Relaxed structures from a DFT study of cyclo[CH(O)CHCH2CH2CHCH] adsorbed on Rh(211)

They can include metastable forms and reference structures, such as a clean host or a free molecule. Learned potentials proposed many of the starting structures, and made any amorphous part.

A slab (C6H8ORh72), relaxed in rev-vdW-DF2 with the first 36 atoms held:
87
Lattice="10.4379 0 0 -2.0876 10.227 0 0 0 25" pbc="T T F"
Rh 9.394 0.852 6
Rh 7.307 2.557 6
Rh 5.219 4.261 6
Rh 3.131 5.966 6
Rh 1.044 7.67 6
Rh -1.044 9.375 6
Rh 3.479 0 6.778
Rh 1.392 1.704 6.778
Rh -0.696 3.409 6.778
Rh 7.654 5.114 6.778
Rh 5.567 6.818 6.778
Rh 3.479 8.523 6.778
Rh 5.915 0.852 7.556
Rh 3.827 2.557 7.556
Rh 1.74 4.261 7.556
Rh -0.348 5.966 7.556
Rh 8.002 7.67 7.556
Rh 5.915 9.375 7.556
Rh 0 0 8.334
Rh 8.35 1.704 8.334
Rh 6.263 3.409 8.334
Rh 4.175 5.114 8.334
Rh 2.088 6.818 8.334
Rh 0 8.523 8.334
Rh 2.436 0.852 9.112
Rh 0.348 2.557 9.112
Rh 8.698 4.261 9.112
Rh 6.611 5.966 9.112
Rh 4.523 7.67 9.112
Rh 2.436 9.375 9.112
Rh 6.959 0 9.89
Rh 4.871 1.704 9.89
Rh 2.783 3.409 9.89
Rh 0.696 5.114 9.89
Rh -1.392 6.818 9.89
Rh 6.959 8.523 9.89
Rh 9.386 0.843 10.645
Rh 7.301 2.55 10.648
Rh 5.218 4.253 10.643
Rh 3.109 5.954 10.68
Rh 1.029 7.65 10.675
Rh -1.047 9.365 10.652
Rh 1.385 1.673 11.422
Rh 9.727 3.382 11.398
Rh 7.636 5.092 11.397
Rh 5.545 6.797 11.391
Rh 3.447 8.5 11.409
Rh 1.367 10.194 11.431
Rh 5.916 0.859 12.161
Rh 3.82 2.533 12.182
Rh 1.742 4.248 12.177
Rh -0.357 5.957 12.168
Rh 7.999 7.67 12.166
Rh 5.913 9.378 12.158
Rh 8.355 1.712 13.02
Rh 6.255 3.404 13.029
Rh 4.175 5.094 13.023
Rh 8.333 10.214 12.984
Rh 2.122 6.854 13.1
Rh 0.009 8.518 13.12
Rh 0.342 2.57 13.704
Rh 8.692 4.251 13.699
Rh 6.59 5.937 13.69
Rh 4.559 7.658 13.682
Rh 2.392 0.81 13.821
Rh 2.505 9.418 13.774
Rh 4.869 1.704 14.428
Rh 2.753 3.361 14.416
Rh 0.62 5.044 14.448
Rh 8.941 6.74 14.441
Rh 6.909 8.474 14.4
Rh 4.918 10.22 14.402
O 1.703 6.673 15.158
C -0.034 8.477 15.23
C -0.232 9.925 15.577
H -0.968 7.938 15.718
H -1.304 10.175 15.653
C 1.236 7.854 15.818
C 2.347 8.898 15.806
H 3.299 8.417 16.09
H 4.666 0.78 16.342
C 2.036 10.088 16.708
C 2.625 0.156 16.805
H 1.029 7.535 16.868
H 2.44 1.223 17
H 0.12 9.834 17.675
H 2.465 9.927 17.716

A slab (C6H8ORh72), relaxed in rev-vdW-DF2 with the first 36 atoms held:
87
Lattice="10.4379 0 0 -2.0876 10.227 0 0 0 25" pbc="T T F"
Rh 9.394 0.852 6
Rh 7.307 2.557 6
Rh 5.219 4.261 6
Rh 3.131 5.966 6
Rh 1.044 7.67 6
Rh -1.044 9.375 6
Rh 3.479 0 6.778
Rh 1.392 1.704 6.778
Rh -0.696 3.409 6.778
Rh 7.654 5.114 6.778
Rh 5.567 6.818 6.778
Rh 3.479 8.523 6.778
Rh 5.915 0.852 7.556
Rh 3.827 2.557 7.556
Rh 1.74 4.261 7.556
Rh -0.348 5.966 7.556
Rh 8.002 7.67 7.556
Rh 5.915 9.375 7.556
Rh 0 0 8.334
Rh 8.35 1.704 8.334
Rh 6.263 3.409 8.334
Rh 4.175 5.114 8.334
Rh 2.088 6.818 8.334
Rh 0 8.523 8.334
Rh 2.436 0.852 9.112
Rh 0.348 2.557 9.112
Rh 8.698 4.261 9.112
Rh 6.611 5.966 9.112
Rh 4.523 7.67 9.112
Rh 2.436 9.375 9.112
Rh 6.959 0 9.89
Rh 4.871 1.704 9.89
Rh 2.783 3.409 9.89
Rh 0.696 5.114 9.89
Rh -1.392 6.818 9.89
Rh 6.959 8.523 9.89
Rh 9.385 0.839 10.643
Rh 3.118 5.955 10.646
Rh 7.288 2.549 10.659
Rh 5.216 4.237 10.682
Rh 1.037 7.662 10.654
Rh -1.051 9.357 10.652
Rh 1.376 1.679 11.396
Rh 9.718 3.393 11.406
Rh 7.636 5.097 11.387
Rh 5.548 6.799 11.398
Rh 3.459 8.5 11.401
Rh 1.375 10.204 11.403
Rh 5.918 0.841 12.187
Rh 3.833 2.56 12.184
Rh 1.739 4.258 12.171
Rh -0.371 5.936 12.192
Rh 7.995 7.672 12.179
Rh 5.896 9.381 12.193
Rh 8.382 1.68 12.962
Rh 4.159 5.121 13.022
Rh 2.082 6.809 13.043
Rh 0 8.512 13.031
Rh -2.082 10.222 13.031
Rh 6.245 3.403 13.142
Rh 2.406 0.829 13.704
Rh 0.351 2.541 13.694
Rh 6.586 5.999 13.689
Rh 4.507 7.66 13.698
Rh 2.43 9.349 13.709
Rh 8.707 4.244 13.753
Rh 4.768 1.614 14.433
Rh 2.731 3.37 14.41
Rh 0.667 5.07 14.419
Rh 9.024 6.803 14.415
Rh 6.931 8.483 14.408
Rh 6.999 0.055 14.478
O 7.14 3.647 15.027
H 8.78 1.522 15.901
C 7.693 1.414 16.009
C 6.922 2.711 16.093
C 5.427 2.441 16.218
H 4.888 3.401 16.312
C 7.188 0.234 16.621
H 3.129 9.637 16.861
H 5.832 9.701 16.918
H 7.282 3.252 17.001
C 5.858 0.17 17.34
C 5.128 1.523 17.394
H 4.043 1.372 17.494
H 5.45 2.059 18.311
H 3.946 10.031 18.368

A slab (C6H8ORh72), relaxed in rev-vdW-DF2 with the first 36 atoms held:
87
Lattice="10.4379 0 0 -2.0876 10.227 0 0 0 25" pbc="T T F"
Rh 9.394 0.852 6
Rh 7.307 2.557 6
Rh 5.219 4.261 6
Rh 3.131 5.966 6
Rh 1.044 7.67 6
Rh -1.044 9.375 6
Rh 3.479 0 6.778
Rh 1.392 1.704 6.778
Rh -0.696 3.409 6.778
Rh 7.654 5.114 6.778
Rh 5.567 6.818 6.778
Rh 3.479 8.523 6.778
Rh 5.915 0.852 7.556
Rh 3.827 2.557 7.556
Rh 1.74 4.261 7.556
Rh -0.348 5.966 7.556
Rh 8.002 7.67 7.556
Rh 5.915 9.375 7.556
Rh 0 0 8.334
Rh 8.35 1.704 8.334
Rh 6.263 3.409 8.334
Rh 4.175 5.114 8.334
Rh 2.088 6.818 8.334
Rh 0 8.523 8.334
Rh 2.436 0.852 9.112
Rh 0.348 2.557 9.112
Rh 8.698 4.261 9.112
Rh 6.611 5.966 9.112
Rh 4.523 7.67 9.112
Rh 2.436 9.375 9.112
Rh 6.959 0 9.89
Rh 4.871 1.704 9.89
Rh 2.783 3.409 9.89
Rh 0.696 5.114 9.89
Rh -1.392 6.818 9.89
Rh 6.959 8.523 9.89
Rh 9.385 0.839 10.654
Rh 7.302 2.544 10.656
Rh 5.214 4.252 10.655
Rh 3.116 5.957 10.655
Rh 1.037 7.661 10.655
Rh -1.049 9.366 10.654
Rh 1.385 1.671 11.417
Rh 9.736 3.383 11.395
Rh 7.644 5.096 11.391
Rh 5.544 6.798 11.397
Rh 3.444 8.514 11.425
Rh 1.376 10.202 11.436
Rh 5.889 0.866 12.211
Rh 3.829 2.544 12.181
Rh 1.763 4.24 12.194
Rh -0.339 5.962 12.175
Rh 8.007 7.669 12.175
Rh 5.906 9.382 12.172
Rh 8.348 1.711 13.035
Rh 6.264 3.409 13.027
Rh 4.183 5.112 13.026
Rh 2.088 6.813 13.029
Rh -0.007 8.517 13.012
Rh 8.347 10.226 13.032
Rh 0.327 2.555 13.685
Rh 8.687 4.254 13.692
Rh 6.611 5.957 13.692
Rh 4.529 7.653 13.69
Rh 2.392 0.83 13.813
Rh 2.421 9.343 13.817
Rh 0.663 5.073 14.405
Rh 9.016 6.762 14.414
Rh 6.935 8.477 14.409
Rh 4.903 10.174 14.402
Rh 4.895 1.657 14.509
Rh 2.734 3.437 14.455
H 0.643 7.765 15.811
C 2.104 0.776 15.918
O 3.765 2.614 16.019
H -1.175 9.206 15.967
C 2.207 9.25 15.967
H 1.254 1.462 16.081
H 3.063 8.597 16.193
C 4.544 0.43 16.26
C 0.893 8.647 16.434
C -0.294 9.63 16.484
C 3.358 1.331 16.569
H 5.46 0.666 16.825
H 1.076 8.237 17.447
H -0.604 9.768 17.54
H 3.193 1.475 17.661

A slab (C6H8ORh72), relaxed in rev-vdW-DF2 with the first 36 atoms held:
87
Lattice="10.4379 0 0 -2.0876 10.227 0 0 0 25" pbc="T T F"
Rh 9.394 0.852 6
Rh 7.307 2.557 6
Rh 5.219 4.261 6
Rh 3.131 5.966 6
Rh 1.044 7.67 6
Rh -1.044 9.375 6
Rh 3.479 0 6.778
Rh 1.392 1.704 6.778
Rh -0.696 3.409 6.778
Rh 7.654 5.114 6.778
Rh 5.567 6.818 6.778
Rh 3.479 8.523 6.778
Rh 5.915 0.852 7.556
Rh 3.827 2.557 7.556
Rh 1.74 4.261 7.556
Rh -0.348 5.966 7.556
Rh 8.002 7.67 7.556
Rh 5.915 9.375 7.556
Rh 0 0 8.334
Rh 8.35 1.704 8.334
Rh 6.263 3.409 8.334
Rh 4.175 5.114 8.334
Rh 2.088 6.818 8.334
Rh 0 8.523 8.334
Rh 2.436 0.852 9.112
Rh 0.348 2.557 9.112
Rh 8.698 4.261 9.112
Rh 6.611 5.966 9.112
Rh 4.523 7.67 9.112
Rh 2.436 9.375 9.112
Rh 6.959 0 9.89
Rh 4.871 1.704 9.89
Rh 2.783 3.409 9.89
Rh 0.696 5.114 9.89
Rh -1.392 6.818 9.89
Rh 6.959 8.523 9.89
Rh 3.119 5.953 10.645
Rh 1.04 7.666 10.649
Rh -1.054 9.36 10.646
Rh 9.366 0.845 10.694
Rh 7.294 2.542 10.655
Rh 5.22 4.234 10.688
Rh 1.375 1.679 11.393
Rh 9.727 3.392 11.386
Rh 7.638 5.094 11.386
Rh 5.545 6.798 11.394
Rh 3.459 8.495 11.4
Rh 1.373 10.2 11.403
Rh 5.916 0.829 12.194
Rh 3.828 2.553 12.176
Rh 1.739 4.257 12.168
Rh -0.37 5.942 12.189
Rh 7.996 7.673 12.171
Rh 5.896 9.367 12.193
Rh 4.165 5.116 13.03
Rh 2.081 6.809 13.027
Rh -0.012 8.516 13.025
Rh -2.087 10.224 13.032
Rh 8.376 1.682 13.068
Rh 6.218 3.418 13.085
Rh 2.404 0.83 13.704
Rh 0.374 2.547 13.695
Rh 8.752 4.328 13.738
Rh 6.594 5.986 13.693
Rh 4.505 7.63 13.697
Rh 2.405 9.341 13.707
Rh 4.776 1.617 14.419
Rh 2.742 3.376 14.409
Rh 0.699 5.087 14.416
Rh 9.021 6.816 14.416
Rh 6.936 8.466 14.405
Rh 4.842 10.144 14.48
O 7.551 2.9 14.69
C 7.137 2.402 16.01
C 5.623 2.449 16.126
H 5.28 3.498 16.141
H 8.756 0.906 16.179
C 7.664 1.001 16.166
H 7.619 3.094 16.734
C 4.772 10.176 16.672
H 2.639 9.844 16.752
H 5.291 9.268 16.996
C 5.502 0.183 17.296
C 5.138 1.675 17.344
H 4.053 1.807 17.471
H 5.613 2.123 18.243
H 3.429 9.997 18.321

A slab (C6H8ORh72), relaxed in rev-vdW-DF2 with the first 36 atoms held:
87
Lattice="10.4379 0 0 -2.0876 10.227 0 0 0 25" pbc="T T F"
Rh 9.394 0.852 6
Rh 7.307 2.557 6
Rh 5.219 4.261 6
Rh 3.131 5.966 6
Rh 1.044 7.67 6
Rh -1.044 9.375 6
Rh 3.479 0 6.778
Rh 1.392 1.704 6.778
Rh -0.696 3.409 6.778
Rh 7.654 5.114 6.778
Rh 5.567 6.818 6.778
Rh 3.479 8.523 6.778
Rh 5.915 0.852 7.556
Rh 3.827 2.557 7.556
Rh 1.74 4.261 7.556
Rh -0.348 5.966 7.556
Rh 8.002 7.67 7.556
Rh 5.915 9.375 7.556
Rh 0 0 8.334
Rh 8.35 1.704 8.334
Rh 6.263 3.409 8.334
Rh 4.175 5.114 8.334
Rh 2.088 6.818 8.334
Rh 0 8.523 8.334
Rh 2.436 0.852 9.112
Rh 0.348 2.557 9.112
Rh 8.698 4.261 9.112
Rh 6.611 5.966 9.112
Rh 4.523 7.67 9.112
Rh 2.436 9.375 9.112
Rh 6.959 0 9.89
Rh 4.871 1.704 9.89
Rh 2.783 3.409 9.89
Rh 0.696 5.114 9.89
Rh -1.392 6.818 9.89
Rh 6.959 8.523 9.89
Rh 9.381 0.844 10.658
Rh 7.3 2.549 10.655
Rh 5.212 4.249 10.659
Rh 3.123 5.952 10.657
Rh 1.034 7.654 10.664
Rh -1.056 9.362 10.653
Rh 1.365 1.688 11.398
Rh 9.72 3.393 11.424
Rh 7.65 5.082 11.423
Rh 5.561 6.792 11.399
Rh 3.459 8.5 11.394
Rh 1.377 10.206 11.388
Rh 5.916 0.855 12.176
Rh 3.815 2.566 12.187
Rh 1.733 4.269 12.173
Rh -0.351 5.94 12.22
Rh 8.015 7.651 12.187
Rh 5.919 9.372 12.179
Rh 8.341 1.712 13.029
Rh 6.262 3.407 13.04
Rh 4.173 5.125 13.032
Rh 2.08 6.806 13.046
Rh 0.004 8.507 13.033
Rh -2.083 10.219 13.03
Rh 2.439 0.823 13.684
Rh 0.359 2.53 13.686
Rh 6.586 5.97 13.69
Rh 4.506 7.667 13.694
Rh 2.425 9.367 13.692
Rh 8.671 4.259 13.857
Rh 4.837 1.654 14.414
Rh 2.789 3.356 14.406
Rh 9.027 6.872 14.436
Rh 6.894 8.514 14.405
Rh 4.827 10.191 14.418
Rh 0.676 5.048 14.536
H 0.281 1.918 15.626
C 8.421 4.08 15.965
H 8.43 1.909 16.084
H 7.324 4.154 16.059
O 8.643 6.516 16.302
C 0.793 3.91 16.425
C 0.012 2.611 16.479
C 8.926 2.774 16.558
C 0.153 5.158 16.608
H 1.852 3.834 16.722
C 9.08 5.242 16.723
H 0.704 6.006 17.03
H 0.383 2.022 17.34
H 8.626 2.759 17.626
H 8.792 5.158 17.8
